Relaxed structures: Fd-3m HfW2(100) on Pm-3n Nb3Au(100)

1 cell of HfW2(100) on 1 of Nb3Au(100), with [011] along [010]; the film is strained by −2.6% and −2.6% in the plane and +2.5% along its normal. The learned potential PET-MAD placed the film on the substrate, for up to three pairs of terminations. DFT then relaxed up to 6 Å on each side of the interface, with the rest of the substrate held and the rest of the film rigid, and the same atoms of each slab alone.

The interface (5 Au, 7 Hf, 15 Nb and 14 W atoms), relaxed in r2SCAN+rVV10:
41
Lattice="5.2034 0 0 0 5.2034 0 0 0 38.4" pbc="T T F"
Au 2.603 2.583 6.729
Nb 1.238 5.186 6.846
Nb 3.96 5.188 6.851
Nb 0.001 2.594 7.868
Nb 2.601 1.298 9.282
Nb 2.598 3.907 9.274
Au 0.001 5.194 9.35
Nb 5.201 2.594 10.531
Nb 1.301 0 11.882
Nb 3.902 0 11.882
Au 2.602 2.602 11.882
Nb 5.201 2.598 13.163
Nb 2.592 1.302 14.435
Nb 2.592 3.894 14.439
Au 5.194 5.199 14.499
Nb 5.181 2.597 15.781
Au 2.576 2.594 16.942
Nb 1.256 5.196 17.175
Nb 3.891 5.196 17.168
Nb 5.171 2.592 18.556
W 2.567 1.259 19.356
W 2.567 3.922 19.358
Hf 5.167 5.191 20.291
W 1.268 2.589 21.284
W 3.86 2.589 21.283
Hf 2.562 5.19 22.241
W 5.164 1.288 23.222
W 5.164 3.889 23.222
Hf 2.561 2.588 24.187
W 1.26 5.19 25.166
W 3.862 5.19 25.166
Hf 5.163 2.588 26.134
W 2.561 1.287 27.104
W 2.56 3.89 27.102
Hf 5.165 5.191 28.072
W 1.258 2.59 29.042
W 3.867 2.591 29.038
Hf 2.562 5.193 29.97
W 5.166 1.286 30.98
W 5.169 3.905 30.98
Hf 2.57 2.592 31.699

The strained slab of Fd-3m HfW2(100) alone (7 Hf and 14 W atoms), relaxed in r2SCAN+rVV10:
21
Lattice="5.2034 0 0 0 5.2034 0 0 0 25.6" pbc="T T F"
W 2.531 1.195 6.678
W 2.528 3.952 6.676
Hf 5.131 5.175 7.562
W 1.224 2.574 8.47
W 3.834 2.574 8.47
Hf 2.529 5.176 9.479
W 5.13 1.274 10.428
W 5.131 3.874 10.428
Hf 2.529 2.574 11.398
W 1.228 5.176 12.373
W 3.829 5.176 12.373
Hf 5.13 2.574 13.341
W 2.529 1.273 14.311
W 2.527 3.876 14.309
Hf 5.132 5.177 15.279
W 1.225 2.576 16.249
W 3.834 2.577 16.245
Hf 2.53 5.179 17.177
W 5.134 1.272 18.187
W 5.136 3.891 18.187
Hf 2.537 2.578 18.906

The interface (5 Au, 7 Hf, 15 Nb and 14 W atoms), relaxed in r2SCAN+rVV10:
41
Lattice="5.2034 0 0 0 5.2034 0 0 0 38.4" pbc="T T F"
Nb 5.193 2.581 6.524
Au 0.007 5.185 7.56
Nb 2.603 1.326 7.744
Nb 2.607 3.86 7.738
Nb 0.004 2.588 8.947
Nb 1.302 5.195 10.229
Nb 3.904 5.197 10.227
Au 2.605 2.594 10.292
Nb 0 2.602 11.562
Au 0 0 12.863
Nb 2.602 1.301 12.863
Nb 2.602 3.902 12.863
Nb 5.197 2.601 14.182
Nb 1.288 5.202 15.428
Nb 3.903 5.202 15.423
Au 2.594 2.601 15.492
Nb 5.195 2.6 16.712
Au 5.191 5.201 17.961
Nb 2.589 1.313 18.169
Nb 2.589 3.886 18.169
Hf 5.188 2.599 19.554
W 1.321 5.201 20.405
W 3.85 5.201 20.404
Hf 2.585 2.599 21.341
W 5.186 1.292 22.336
W 5.186 3.905 22.336
Hf 2.584 5.2 23.3
W 1.282 2.599 24.274
W 3.885 2.599 24.274
Hf 5.185 5.2 25.25
W 2.583 1.298 26.219
W 2.583 3.9 26.219
Hf 5.186 2.599 27.206
W 1.285 5.199 28.159
W 3.882 5.2 28.158
Hf 2.586 2.6 29.141
W 5.189 1.297 30.1
W 5.186 3.904 30.106
Hf 2.587 0.003 31.015
W 1.377 2.605 31.899
W 3.799 2.605 31.897

The strained slab of Fd-3m HfW2(100) alone (7 Hf and 14 W atoms), relaxed in r2SCAN+rVV10:
21
Lattice="5.2034 0 0 0 5.2034 0 0 0 25.6" pbc="T T F"
Hf 5.171 2.595 6.687
W 1.289 5.197 7.388
W 3.851 5.196 7.387
Hf 2.569 2.595 8.433
W 5.171 1.286 9.348
W 5.171 3.903 9.348
Hf 2.569 5.197 10.317
W 1.264 2.595 11.289
W 3.874 2.595 11.289
Hf 5.171 5.196 12.257
W 2.569 1.294 13.226
W 2.569 3.896 13.226
Hf 5.172 2.595 14.213
W 1.271 5.196 15.166
W 3.867 5.197 15.165
Hf 2.571 2.596 16.148
W 5.175 1.293 17.107
W 5.172 3.9 17.113
Hf 2.572 5.202 18.022
W 1.363 2.6 18.906
W 3.784 2.601 18.904

The interface (5 Au, 7 Hf, 15 Nb and 14 W atoms), relaxed in r2SCAN+rVV10:
41
Lattice="5.2034 0 0 0 5.2034 0 0 0 40.32" pbc="T T F"
Nb 5.193 2.581 7.376
Au 0.007 5.185 8.413
Nb 2.603 1.326 8.597
Nb 2.607 3.86 8.591
Nb 0.004 2.588 9.8
Au 2.605 2.594 11.144
Nb 1.302 5.195 11.082
Nb 3.904 5.197 11.079
Nb 0 2.602 12.414
Au 0 0 13.715
Nb 2.602 1.301 13.715
Nb 2.602 3.902 13.715
Nb 5.135 2.592 15.169
Nb 1.355 5.184 16.142
Nb 3.981 5.142 16.176
Au 2.477 2.557 16.537
Nb 4.858 2.39 17.912
Nb 3.049 4.678 18.655
Au 0.545 5.05 18.715
Nb 1.916 2.277 19.817
W 4.439 3.625 20.631
W 4.367 1.018 20.652
Hf 1.823 4.931 21.624
W 0.488 2.34 22.568
W 3.092 2.328 22.6
Hf 4.391 4.942 23.535
W 1.784 1.038 24.522
W 1.787 3.639 24.519
Hf 4.385 2.339 25.48
W 0.483 4.94 26.462
W 3.085 4.94 26.462
Hf 1.784 2.338 27.43
W 4.386 1.037 28.4
W 4.384 3.64 28.398
Hf 1.786 4.941 29.367
W 0.488 2.341 30.334
W 3.082 2.34 30.337
Hf 4.387 4.943 31.265
W 1.787 1.036 32.276
W 1.79 3.655 32.276
Hf 4.394 2.342 32.995
